Relaxed structures from a DFT study of Mg substituting for Al at the Σ5 (210)[001] symmetric tilt grain boundary in L12 Al3Sc

They can include metastable forms and reference structures, such as a clean host or a free molecule. Learned potentials proposed many of the starting structures, and made any amorphous part.

A bicrystal and its third vector (Al125MgSc42), relaxed in r2SCAN:
168
Lattice="12.2598 0 0 0 9.1379 -0.0048 0 -0.014 26.4032" pbc="T T T"
Al 2.043 1.539 0.21
Al 6.129 1.538 0.21
Al 10.216 1.538 0.21
Sc -0.001 8.478 0.87
Sc 4.086 8.478 0.87
Sc 8.173 8.478 0.867
Al 2.043 4.011 1.259
Al 6.129 4.01 1.259
Al 10.217 4.01 1.259
Al 0 2.272 1.922
Al 4.086 2.272 1.922
Al 8.173 2.272 1.921
Al 2.043 6.926 2.253
Al 6.13 6.928 2.251
Al 10.216 6.928 2.251
Al 2.043 0.462 2.86
Al 6.129 0.462 2.856
Al 10.216 0.462 2.856
Sc 4.087 5.028 2.963
Sc 8.173 5.029 2.962
Sc 12.258 5.028 2.963
Al 0 7.796 3.827
Al 4.086 7.796 3.827
Al 8.173 7.796 3.824
Al 2.043 3.203 3.877
Al 6.13 3.203 3.876
Al 10.215 3.203 3.876
Sc 4.087 1.39 4.737
Sc 8.173 1.39 4.735
Sc 12.258 1.39 4.737
Al 2.043 5.927 4.809
Al 6.129 5.928 4.806
Al 10.216 5.928 4.806
Al 2.043 8.69 5.64
Al 6.131 8.689 5.638
Al 10.215 8.689 5.638
Al 4.087 4.119 5.695
Al 8.173 4.118 5.697
Al 12.258 4.119 5.695
Al 2.043 2.295 6.596
Al 6.136 2.288 6.588
Al 10.209 2.288 6.588
Sc 4.087 6.861 6.596
Sc 8.173 6.859 6.593
Sc 12.258 6.861 6.596
Al 4.089 0.463 7.486
Al 8.173 0.465 7.486
Al 12.256 0.463 7.486
Al 2.043 5.022 7.545
Al 6.135 5.034 7.547
Al 10.21 5.034 7.547
Sc 4.118 3.18 8.429
Sc 12.227 3.18 8.429
Al 2.043 7.792 8.383
Al 6.132 7.789 8.38
Al 10.213 7.789 8.38
Sc 8.173 3.194 8.457
Al 2.043 1.37 9.298
Al 6.135 1.378 9.315
Al 10.21 1.378 9.315
Al 4.096 5.929 9.379
Al 8.172 5.926 9.368
Al 12.249 5.929 9.379
Sc 4.096 8.696 10.214
Sc 8.172 8.697 10.216
Sc 12.25 8.696 10.214
Al 6.116 4.124 10.343
Al 10.229 4.124 10.342
Mg 2.043 4.095 10.38
Al 6.138 6.807 10.946
Al 10.207 6.807 10.946
Al 2.043 6.831 10.97
Al 4.109 2.285 11.293
Al 8.173 2.305 11.274
Al 12.236 2.285 11.293
Al 2.043 0.538 11.929
Al 6.137 0.555 11.941
Al 10.208 0.555 11.941
Sc 8.173 5.238 12.333
Sc 4.129 5.293 12.389
Sc 12.216 5.294 12.389
Al 2.042 3.009 13.035
Al 6.144 3.029 12.998
Al 10.201 3.029 12.998
Al 2.043 7.606 13.449
Al 6.136 7.591 13.424
Al 10.209 7.591 13.424
Sc 4.088 0.643 14.08
Sc 12.257 0.643 14.08
Sc 8.172 0.651 14.08
Al 2.043 5.131 14.473
Al 6.141 5.116 14.487
Al 10.204 5.116 14.487
Al 4.092 6.858 15.144
Al 8.172 6.859 15.147
Al 12.253 6.858 15.144
Al 2.043 2.193 15.477
Al 6.13 2.205 15.462
Al 10.215 2.205 15.462
Al 2.043 8.664 16.079
Al 6.132 8.666 16.074
Al 10.213 8.666 16.074
Sc 0.001 4.103 16.181
Sc 4.084 4.103 16.181
Sc 8.172 4.1 16.19
Al 4.089 1.331 17.04
Al 8.173 1.33 17.039
Al 12.256 1.331 17.04
Al 2.043 5.923 17.097
Al 6.131 5.923 17.1
Al 10.214 5.923 17.1
Al 2.043 3.199 18.023
Al 6.128 3.197 18.023
Al 10.217 3.197 18.023
Sc 4.088 7.737 17.955
Sc 8.173 7.738 17.961
Sc 12.257 7.737 17.955
Al 2.043 0.438 18.856
Al 6.129 0.438 18.856
Al 10.216 0.438 18.856
Al 0 5.008 18.915
Al 4.085 5.008 18.915
Al 8.173 5.008 18.917
Sc 0 2.265 19.81
Sc 4.085 2.265 19.81
Sc 8.173 2.265 19.808
Al 2.043 6.834 19.811
Al 6.129 6.836 19.812
Al 10.216 6.836 19.812
Al -0.001 8.662 20.706
Al 4.086 8.662 20.706
Al 8.173 8.663 20.708
Al 2.043 4.094 20.766
Al 6.129 4.094 20.765
Al 10.216 4.094 20.765
Al 2.043 1.334 21.597
Al 6.129 1.335 21.597
Al 10.216 1.335 21.597
Sc -0.001 5.933 21.666
Sc 4.086 5.933 21.666
Sc 8.173 5.934 21.666
Al 2.043 7.747 22.526
Al 6.129 7.747 22.526
Al 10.216 7.747 22.526
Al 0 3.202 22.578
Al 4.086 3.201 22.578
Al 8.173 3.202 22.577
Sc 0 0.433 23.438
Sc 4.085 0.433 23.438
Sc 8.173 0.434 23.438
Al 2.043 5.005 23.545
Al 6.129 5.006 23.545
Al 10.216 5.006 23.545
Al 2.043 2.333 24.151
Al 6.129 2.332 24.151
Al 10.216 2.332 24.151
Al 0 6.815 24.48
Al 4.086 6.815 24.48
Al 8.173 6.815 24.481
Al 2.043 8.553 25.142
Al 6.129 8.553 25.142
Al 10.217 8.553 25.142
Sc -0.001 3.886 25.532
Sc 4.086 3.886 25.532
Sc 8.173 3.885 25.533
Al 2.043 6.08 26.193
Al 6.129 6.081 26.193
Al 10.216 6.081 26.193

A bicrystal and its third vector (Al41MgSc14), relaxed in r2SCAN:
56
Lattice="4.0866 0 0.0002 0 9.1379 -0.009 0.0015 -0.0259 26.4953" pbc="T T T"
Al 2.045 1.535 0.204
Sc 0 8.468 0.86
Al 2.044 4.009 1.254
Al 0.001 2.267 1.915
Al 2.044 6.919 2.249
Al 2.044 0.457 2.851
Sc 0.001 5.024 2.963
Al 0 7.792 3.826
Al 2.044 3.2 3.873
Sc 0.001 1.389 4.731
Al 2.044 5.926 4.811
Al 2.044 8.688 5.641
Al 0.001 4.118 5.696
Al 2.044 2.284 6.585
Sc 0.001 6.86 6.604
Al 0.001 0.461 7.485
Al 2.044 5.026 7.555
Sc 0.001 3.166 8.421
Al 2.044 7.783 8.394
Al 2.044 1.368 9.314
Al 0.001 5.935 9.414
Sc 0.001 8.704 10.21
Mg 2.044 4.103 10.424
Al 2.045 6.859 11.002
Al 0.001 2.253 11.344
Al 2.044 0.511 11.967
Sc 0.001 5.358 12.491
Al 2.045 2.984 13.086
Al 2.045 7.577 13.513
Sc 0.002 0.613 14.136
Al 2.045 5.093 14.56
Al 0.002 6.835 15.228
Al 2.045 2.177 15.536
Al 2.045 8.641 16.149
Sc 0.002 4.081 16.268
Al 0.002 1.303 17.108
Al 2.045 5.895 17.183
Sc 0.002 7.71 18.038
Al 2.045 3.17 18.099
Al 2.045 0.411 18.932
Al 0.002 4.981 18.996
Sc 0.001 2.237 19.884
Al 2.046 6.808 19.893
Al 2.045 4.066 20.847
Al 0.001 8.635 20.786
Al 2.045 1.31 21.678
Sc 0.002 5.907 21.747
Al 2.045 7.72 22.608
Al 0.002 3.176 22.661
Sc 0.002 0.406 23.515
Al 2.046 4.976 23.629
Al 2.045 2.303 24.235
Al 0.002 6.788 24.564
Al 2.045 8.527 25.224
Sc 0.003 3.858 25.617
Al 2.045 6.054 26.277
